Relaxed structures from a DFT study of interstitial O at the P core of the Lomer edge dislocation in GaP (F-43m)

They can include metastable forms and reference structures, such as a clean host or a free molecule. Learned potentials proposed many of the starting structures, and made any amorphous part.

The defect in the perfect supercell (Ga288OP288, charge -2), relaxed in r2SCAN:
577
Lattice="20.0321 -18.8864 0 20.0321 18.8864 0 0 0 15.4207" pbc="T T T"
P 20.031 -16.527 0
Ga 22.256 -15.738 0
P 15.577 -13.38 0
P 22.257 -13.377 0
Ga 17.802 -12.594 0
Ga 24.485 -12.587 0
P 11.127 -10.229 0
P 17.802 -10.232 0
P 24.483 -10.228 0
Ga 13.352 -9.444 0
Ga 20.029 -9.445 0
Ga 26.714 -9.438 0
P 13.352 -7.083 0
P 20.021 -7.084 0
P 26.708 -7.078 0
Ga 8.904 -6.294 0
Ga 15.579 -6.297 0
Ga 22.247 -6.297 0
Ga 28.947 -6.299 0
P 8.904 -3.934 0
P 15.577 -3.937 0
P 22.255 -3.935 0
P 28.933 -3.935 0
P 35.614 -3.94 0
Ga 17.803 -3.151 0
Ga 24.487 -3.15 0
Ga 31.168 -3.159 0
Ga 4.455 -3.147 0
Ga 11.129 -3.147 0
P 4.454 -0.786 0
P 11.13 -0.788 0
P 17.807 -0.792 0
P 24.481 -0.787 0
P 31.155 -0.788 0
P 37.837 -0.79 0
Ga 6.678 0.003 0
Ga 13.358 -0.004 0
Ga 20.033 -0.002 0
Ga 26.712 -0.004 0
Ga 33.382 -0.008 0
P 6.679 2.363 0
P 13.36 2.352 0
P 20.033 2.359 0
P 26.707 2.363 0
P 33.383 2.358 0
Ga 15.584 3.149 0
Ga 22.259 3.147 0
Ga 35.608 3.142 0
Ga 8.906 3.153 0
Ga 28.931 3.156 0
P 8.906 5.51 0
P 15.583 5.507 0
P 22.259 5.508 0
P 28.931 5.517 0
Ga 11.134 6.3 0
Ga 17.807 6.297 0
Ga 24.483 6.299 0
Ga 31.159 6.296 0
P 11.134 8.656 0
P 17.807 8.655 0
P 24.484 8.66 0
Ga 20.029 9.443 0
Ga 26.709 9.445 0
Ga 13.363 9.451 0
P 13.349 11.807 0
P 20.033 11.803 0
P 26.712 11.806 0
Ga 15.575 12.58 0
Ga 22.256 12.59 0.001
P 22.267 14.951 0
Ga 17.803 15.732 0
Ga 20.028 18.883 0
Ga 18.915 -15.741 1.928
P 18.916 -13.379 1.927
P 25.598 -13.376 1.928
Ga 14.464 -12.593 1.928
Ga 21.142 -12.591 1.928
P 14.465 -10.23 1.928
P 21.142 -10.231 1.927
P 27.824 -10.228 1.928
Ga 10.015 -9.443 1.929
Ga 16.691 -9.445 1.928
Ga 23.37 -9.443 1.929
P 10.016 -7.081 1.929
P 16.689 -7.084 1.929
P 23.358 -7.083 1.923
P 30.056 -7.081 1.913
Ga 12.241 -6.295 1.928
Ga 18.916 -6.298 1.93
Ga 25.586 -6.299 1.925
P 5.567 -3.933 1.929
P 12.241 -3.935 1.928
P 18.914 -3.937 1.927
P 25.594 -3.935 1.927
P 32.275 -3.944 1.913
Ga 21.141 -3.15 1.925
Ga 27.831 -3.155 1.937
Ga 34.498 -3.157 1.93
Ga 7.791 -3.146 1.928
Ga 14.467 -3.149 1.929
P 1.114 -0.787 1.927
P 7.792 -0.786 1.928
P 14.469 -0.79 1.929
P 21.144 -0.788 1.927
P 27.82 -0.786 1.927
P 34.497 -0.79 1.928
Ga 3.337 0.001 1.927
Ga 10.017 0.002 1.928
Ga 16.696 -0.003 1.927
Ga 23.373 -0.002 1.929
Ga 30.046 0.009 1.926
Ga 36.72 -0.007 1.929
P 3.339 2.362 1.927
P 10.018 2.36 1.927
P 16.697 2.355 1.926
P 23.37 2.361 1.928
P 30.042 2.372 1.924
P 36.723 2.358 1.928
Ga 12.247 3.145 1.925
Ga 18.921 3.147 1.928
Ga 32.272 3.145 1.929
Ga 5.565 3.152 1.928
Ga 25.596 3.152 1.926
P 12.248 5.498 1.922
P 18.921 5.506 1.927
P 25.595 5.514 1.927
P 32.271 5.51 1.928
Ga 7.794 6.301 1.929
Ga 14.47 6.303 1.927
Ga 21.145 6.295 1.928
Ga 27.821 6.298 1.93
P 14.465 8.659 1.933
P 21.147 8.655 1.927
P 27.821 8.66 1.929
Ga 10.023 9.447 1.93
Ga 16.688 9.447 1.927
Ga 23.37 9.444 1.928
P 16.69 11.805 1.934
P 23.376 11.805 1.926
Ga 18.911 12.586 1.928
Ga 25.598 12.592 1.927
P 18.93 14.949 1.923
Ga 21.148 15.737 1.925
Ga 32.302 -6.316 1.966
P 26.683 -7.081 3.849
Ga 28.913 -6.312 3.82
P 35.635 -3.943 3.843
Ga 31.168 -3.123 3.82
P 31.149 -0.764 3.849
P 15.586 5.498 3.849
Ga 11.138 6.291 3.847
P 11.144 8.637 3.843
P 20.043 11.803 3.849
Ga 17.812 15.731 3.848
P 20.031 -16.526 3.855
Ga 22.255 -15.738 3.855
P 15.578 -13.377 3.855
P 22.256 -13.378 3.855
Ga 17.803 -12.592 3.855
Ga 24.483 -12.588 3.856
P 11.127 -10.229 3.856
P 17.804 -10.231 3.855
P 24.481 -10.23 3.856
Ga 13.353 -9.444 3.856
Ga 20.031 -9.444 3.856
Ga 26.713 -9.439 3.858
P 13.353 -7.083 3.856
P 20.029 -7.084 3.856
Ga 8.902 -6.294 3.856
Ga 15.579 -6.297 3.856
Ga 22.261 -6.299 3.861
P 8.904 -3.934 3.856
P 15.579 -3.937 3.856
P 22.246 -3.937 3.851
P 28.937 -3.937 3.862
Ga 24.475 -3.154 3.853
Ga 4.451 -3.147 3.856
Ga 11.129 -3.147 3.856
Ga 17.806 -3.15 3.856
P 4.452 -0.786 3.855
P 11.13 -0.787 3.856
P 17.807 -0.79 3.856
P 24.483 -0.788 3.853
P 37.839 -0.789 3.856
Ga 6.677 0.002 3.855
Ga 13.356 0 3.856
Ga 20.034 -0.002 3.856
Ga 26.711 0.01 3.853
Ga 33.383 -0.006 3.859
P 6.678 2.361 3.855
P 13.357 2.358 3.856
P 20.033 2.359 3.856
P 26.706 2.371 3.851
P 33.384 2.361 3.856
Ga 15.584 3.144 3.852
Ga 22.26 3.147 3.856
Ga 28.938 3.145 3.861
Ga 35.608 3.145 3.856
Ga 8.904 3.152 3.855
P 8.905 5.507 3.856
P 22.258 5.508 3.856
P 28.933 5.51 3.856
Ga 17.807 6.297 3.854
Ga 24.483 6.296 3.856
Ga 31.159 6.294 3.857
P 17.808 8.655 3.853
P 24.483 8.658 3.856
Ga 20.03 9.442 3.854
Ga 26.708 9.445 3.857
Ga 13.356 9.496 3.856
P 13.307 11.837 3.94
P 26.71 11.806 3.856
Ga 15.531 12.572 3.856
Ga 22.261 12.591 3.852
P 22.26 14.952 3.856
Ga 20.028 18.885 3.855
P 29.991 -7.166 5.686
P 32.333 -3.854 5.686
Ga 18.919 -15.735 5.783
P 18.919 -13.374 5.783
P 25.589 -13.386 5.783
Ga 14.464 -12.593 5.784
Ga 21.145 -12.588 5.783
P 14.465 -10.23 5.783
P 21.145 -10.229 5.783
P 27.804 -10.249 5.788
Ga 10.014 -9.443 5.783
Ga 16.692 -9.445 5.783
Ga 23.374 -9.439 5.788
P 10.015 -7.081 5.783
P 16.691 -7.084 5.783
P 23.377 -7.08 5.784
Ga 12.241 -6.295 5.783
Ga 18.919 -6.298 5.784
Ga 25.623 -6.313 5.825
P 5.565 -3.934 5.783
P 12.241 -3.935 5.783
P 18.917 -3.937 5.783
P 25.574 -3.942 5.771
Ga 21.146 -3.151 5.784
Ga 7.79 -3.146 5.783
Ga 14.468 -3.148 5.783
Ga 27.786 -3.123 5.769
Ga 34.532 -3.123 5.758
P 1.112 -0.788 5.783
P 7.791 -0.787 5.783
P 14.469 -0.789 5.784
P 21.146 -0.789 5.783
P 27.821 -0.764 5.771
P 34.51 -0.765 5.788
Ga 3.335 -0.001 5.783
Ga 10.016 0.002 5.783
Ga 16.695 -0.001 5.783
Ga 23.376 -0.004 5.783
Ga 30.073 -0.02 5.825
Ga 36.725 0.009 5.784
P 3.336 2.358 5.783
P 10.017 2.36 5.783
P 16.695 2.357 5.783
P 23.372 2.36 5.783
P 30.047 2.354 5.784
P 36.729 2.37 5.783
Ga 5.56 3.145 5.783
Ga 18.92 3.148 5.783
Ga 25.599 3.148 5.784
Ga 32.269 3.142 5.788
Ga 12.243 3.151 5.784
P 12.244 5.505 5.783
P 18.919 5.507 5.783
P 25.596 5.511 5.784
P 32.272 5.508 5.783
Ga 7.781 6.291 5.784
Ga 14.473 6.29 5.773
Ga 21.144 6.296 5.784
Ga 27.822 6.295 5.784
P 14.474 8.636 5.764
P 21.145 8.656 5.783
P 27.821 8.658 5.784
Ga 10.003 9.404 5.757
Ga 16.689 9.445 5.782
Ga 23.368 9.444 5.783
P 16.713 11.804 5.764
P 23.372 11.805 5.783
Ga 18.925 12.588 5.773
Ga 25.595 12.592 5.783
P 18.922 14.951 5.783
Ga 21.141 15.737 5.784
Ga 32.126 -6.192 6.04
P 20.032 -16.526 7.71
Ga 22.255 -15.738 7.71
P 15.578 -13.378 7.71
P 22.257 -13.377 7.71
Ga 17.803 -12.591 7.71
Ga 24.483 -12.583 7.71
P 11.127 -10.229 7.711
P 17.804 -10.23 7.71
P 24.49 -10.227 7.71
Ga 13.353 -9.444 7.711
Ga 20.032 -9.444 7.71
Ga 26.712 -9.39 7.71
P 13.353 -7.083 7.711
P 20.031 -7.083 7.71
P 26.806 -7.048 7.71
Ga 8.902 -6.294 7.711
Ga 15.58 -6.297 7.711
Ga 22.263 -6.301 7.71
Ga 29.239 -6.191 7.709
O 31.163 -5.511 7.71
P 8.903 -3.934 7.711
P 15.579 -3.936 7.711
P 22.256 -3.937 7.71
P 28.821 -3.855 7.71
P 35.607 -3.939 7.711
Ga 31.163 -3.471 7.71
Ga 17.807 -3.15 7.71
Ga 24.489 -3.153 7.71
Ga 4.449 -3.147 7.711
Ga 11.129 -3.146 7.711
P 31.16 -0.89 7.71
P 4.452 -0.787 7.711
P 11.129 -0.787 7.711
P 17.808 -0.79 7.711
P 24.485 -0.788 7.71
P 37.839 -0.787 7.71
Ga 6.676 0.002 7.711
Ga 13.356 0.001 7.711
Ga 20.035 -0.002 7.711
Ga 26.716 -0.004 7.71
Ga 33.336 -0.022 7.71
P 6.677 2.36 7.71
P 13.356 2.358 7.711
P 20.033 2.359 7.711
P 26.71 2.363 7.711
P 33.384 2.353 7.71
Ga 15.583 3.149 7.711
Ga 22.26 3.146 7.711
Ga 28.941 3.144 7.71
Ga 35.604 3.144 7.71
Ga 8.904 3.152 7.711
P 8.903 5.507 7.71
P 15.58 5.505 7.71
P 22.258 5.508 7.711
P 28.934 5.509 7.711
Ga 11.131 6.31 7.711
Ga 17.804 6.298 7.711
Ga 24.483 6.296 7.711
Ga 31.16 6.294 7.711
P 11.13 8.662 7.71
P 17.806 8.656 7.711
P 24.483 8.658 7.711
Ga 13.386 9.404 7.71
Ga 20.028 9.445 7.711
Ga 26.708 9.444 7.711
P 13.47 11.721 7.71
P 20.034 11.805 7.711
P 26.71 11.805 7.711
Ga 15.627 12.573 7.711
Ga 22.255 12.59 7.711
P 22.259 14.952 7.711
Ga 17.792 15.732 7.711
Ga 20.027 18.884 7.711
Ga 32.127 -6.192 9.381
Ga 18.919 -15.735 9.638
P 18.919 -13.374 9.638
P 25.589 -13.386 9.638
Ga 14.464 -12.593 9.638
Ga 21.145 -12.588 9.637
P 14.465 -10.23 9.638
P 21.145 -10.229 9.638
P 27.804 -10.249 9.632
Ga 10.014 -9.443 9.638
Ga 16.692 -9.445 9.638
Ga 23.374 -9.438 9.633
P 10.015 -7.081 9.638
P 16.691 -7.084 9.638
P 23.377 -7.08 9.637
Ga 12.24 -6.295 9.638
Ga 18.919 -6.298 9.637
Ga 25.624 -6.313 9.595
P 5.565 -3.934 9.638
P 12.241 -3.935 9.638
P 18.917 -3.937 9.638
P 25.574 -3.942 9.649
Ga 21.146 -3.151 9.637
Ga 7.789 -3.146 9.638
Ga 14.468 -3.148 9.638
P 1.112 -0.788 9.639
P 7.791 -0.787 9.638
P 14.469 -0.789 9.638
P 21.146 -0.789 9.638
P 27.821 -0.764 9.65
P 34.51 -0.764 9.633
Ga 3.335 -0.001 9.638
Ga 10.016 0.002 9.638
Ga 16.695 -0.001 9.638
Ga 23.376 -0.004 9.638
Ga 30.073 -0.021 9.595
Ga 36.725 0.009 9.637
P 3.336 2.358 9.638
P 10.017 2.36 9.639
P 16.695 2.358 9.639
P 23.372 2.36 9.638
P 30.047 2.354 9.637
P 36.729 2.37 9.638
Ga 5.56 3.145 9.638
Ga 18.92 3.148 9.638
Ga 25.599 3.148 9.637
Ga 32.269 3.142 9.633
Ga 12.243 3.151 9.638
P 12.244 5.505 9.638
P 18.919 5.507 9.638
P 25.596 5.511 9.638
P 32.272 5.508 9.638
Ga 7.781 6.291 9.636
Ga 14.473 6.29 9.648
Ga 21.144 6.296 9.638
Ga 27.822 6.295 9.637
P 21.145 8.656 9.638
P 27.821 8.658 9.638
Ga 16.689 9.445 9.639
Ga 23.368 9.444 9.638
P 23.372 11.805 9.639
Ga 18.924 12.587 9.648
Ga 25.595 12.592 9.638
P 18.922 14.95 9.638
Ga 21.14 15.737 9.638
P 29.991 -7.166 9.734
P 32.333 -3.854 9.733
Ga 27.786 -3.123 9.652
Ga 34.531 -3.123 9.664
P 14.473 8.636 9.656
Ga 10.003 9.404 9.664
P 16.713 11.804 9.657
P 13.307 11.837 11.48
P 20.031 -16.526 11.566
Ga 22.256 -15.738 11.566
P 15.578 -13.377 11.566
P 22.256 -13.378 11.566
Ga 17.803 -12.592 11.566
Ga 24.483 -12.588 11.565
P 11.127 -10.23 11.566
P 17.804 -10.231 11.566
P 24.481 -10.23 11.565
Ga 13.353 -9.444 11.565
Ga 20.031 -9.444 11.565
Ga 26.713 -9.439 11.562
P 13.353 -7.083 11.565
P 20.03 -7.084 11.565
P 26.683 -7.081 11.571
Ga 8.902 -6.294 11.566
Ga 15.579 -6.297 11.565
Ga 22.261 -6.299 11.56
Ga 28.913 -6.312 11.6
P 8.904 -3.934 11.565
P 15.579 -3.937 11.565
P 22.246 -3.937 11.57
P 28.938 -3.938 11.558
P 35.635 -3.944 11.578
Ga 24.475 -3.154 11.568
Ga 4.45 -3.147 11.566
Ga 11.129 -3.147 11.566
Ga 17.806 -3.15 11.565
Ga 31.168 -3.123 11.6
P 4.452 -0.786 11.566
P 11.13 -0.787 11.566
P 17.807 -0.79 11.566
P 24.484 -0.788 11.568
P 31.149 -0.764 11.571
P 37.839 -0.789 11.565
Ga 6.677 0.002 11.566
Ga 13.356 0 11.566
Ga 20.034 -0.002 11.565
Ga 26.711 0.01 11.568
Ga 33.383 -0.006 11.562
P 6.678 2.361 11.566
P 13.357 2.358 11.566
P 20.033 2.359 11.566
P 26.706 2.371 11.57
P 33.384 2.362 11.565
Ga 15.584 3.144 11.569
Ga 22.26 3.147 11.565
Ga 28.938 3.145 11.56
Ga 35.608 3.146 11.565
Ga 8.904 3.152 11.566
P 8.905 5.507 11.565
P 15.586 5.498 11.572
P 22.258 5.508 11.566
P 28.933 5.51 11.565
Ga 11.138 6.291 11.574
Ga 17.807 6.297 11.567
Ga 24.483 6.296 11.565
Ga 31.159 6.294 11.565
P 11.144 8.637 11.578
P 17.808 8.655 11.568
P 24.483 8.658 11.566
Ga 20.03 9.442 11.567
Ga 26.708 9.445 11.565
Ga 13.356 9.495 11.565
P 20.042 11.803 11.572
P 26.71 11.806 11.566
Ga 15.53 12.571 11.565
Ga 22.261 12.591 11.569
P 22.26 14.952 11.566
Ga 17.812 15.731 11.574
Ga 20.028 18.885 11.566
Ga 18.915 -15.741 13.493
P 18.916 -13.379 13.493
P 25.598 -13.376 13.493
Ga 14.464 -12.593 13.493
Ga 21.142 -12.591 13.493
P 14.465 -10.23 13.493
P 21.142 -10.231 13.493
P 27.824 -10.228 13.493
Ga 10.015 -9.443 13.493
Ga 16.691 -9.445 13.493
Ga 23.37 -9.443 13.492
P 10.016 -7.081 13.493
P 16.689 -7.084 13.493
P 23.358 -7.083 13.497
P 30.056 -7.082 13.507
Ga 12.241 -6.295 13.493
Ga 18.916 -6.298 13.491
Ga 25.586 -6.299 13.495
Ga 32.302 -6.316 13.453
P 5.567 -3.934 13.493
P 12.241 -3.935 13.493
P 18.913 -3.937 13.494
P 25.594 -3.935 13.493
P 32.275 -3.944 13.507
Ga 21.141 -3.15 13.495
Ga 27.83 -3.155 13.483
Ga 34.498 -3.157 13.491
Ga 7.791 -3.146 13.493
Ga 14.467 -3.149 13.492
P 1.114 -0.787 13.494
P 7.792 -0.786 13.494
P 14.469 -0.79 13.492
P 21.144 -0.788 13.494
P 27.82 -0.786 13.494
P 34.497 -0.79 13.493
Ga 3.337 0.001 13.494
Ga 10.017 0.002 13.494
Ga 16.696 -0.003 13.494
Ga 23.373 -0.002 13.492
Ga 30.046 0.009 13.495
Ga 36.72 -0.006 13.492
P 3.339 2.362 13.493
P 10.018 2.36 13.494
P 16.697 2.355 13.495
P 23.37 2.361 13.494
P 30.042 2.372 13.497
P 36.723 2.358 13.493
Ga 12.247 3.145 13.496
Ga 18.921 3.147 13.493
Ga 32.272 3.145 13.492
Ga 5.565 3.152 13.493
Ga 25.596 3.152 13.495
P 12.248 5.498 13.498
P 18.921 5.506 13.494
P 25.595 5.513 13.495
P 32.271 5.51 13.494
Ga 7.794 6.301 13.492
Ga 14.47 6.303 13.494
Ga 21.145 6.295 13.494
Ga 27.821 6.298 13.491
P 14.465 8.659 13.488
P 21.147 8.655 13.494
P 27.821 8.66 13.493
Ga 10.023 9.447 13.49
Ga 16.688 9.447 13.495
Ga 23.37 9.444 13.493
P 16.69 11.805 13.488
P 23.375 11.805 13.495
Ga 18.911 12.586 13.494
Ga 25.598 12.592 13.495
P 18.93 14.949 13.499
Ga 21.148 15.737 13.496
